Relaxed crystal structures

Sc2Co3Ge5 (Cmc21), relaxed in r2SCAN:
{"group": "Cmc2_1", "cell": {"a": 3.915, "b": 23.398, "c": 6.439}, "sites": [["Sc", "4a", 0, 0.0234, 0], ["Sc", "4a", 0, 0.3264, 0.0153], ["Co", "4a", 0, 0.1062, 0.265], ["Co", "4a", 0, 0.2797, 0.5021], ["Co", "4a", 0, 0.4476, 0.2192], ["Ge", "4a", 0, 0.0957, 0.6308], ["Ge", "4a", 0, 0.2053, 0.2181], ["Ge", "4a", 0, 0.212, 0.7902], ["Ge", "4a", 0, 0.3826, 0.5158], ["Ge", "4a", 0, 0.4536, 0.8354]]}

Sc2Co3Ge5 (Cmc21), relaxed in PBEsol:
{"group": "Cmc2_1", "cell": {"a": 3.905, "b": 23.245, "c": 6.381}, "sites": [["Sc", "4a", 0, 0.0228, 0], ["Sc", "4a", 0, 0.3263, 0.0124], ["Co", "4a", 0, 0.1062, 0.2636], ["Co", "4a", 0, 0.279, 0.5014], ["Co", "4a", 0, 0.4481, 0.2188], ["Ge", "4a", 0, 0.0963, 0.6326], ["Ge", "4a", 0, 0.2057, 0.2182], ["Ge", "4a", 0, 0.2108, 0.7892], ["Ge", "4a", 0, 0.3822, 0.512], ["Ge", "4a", 0, 0.4533, 0.8348]]}
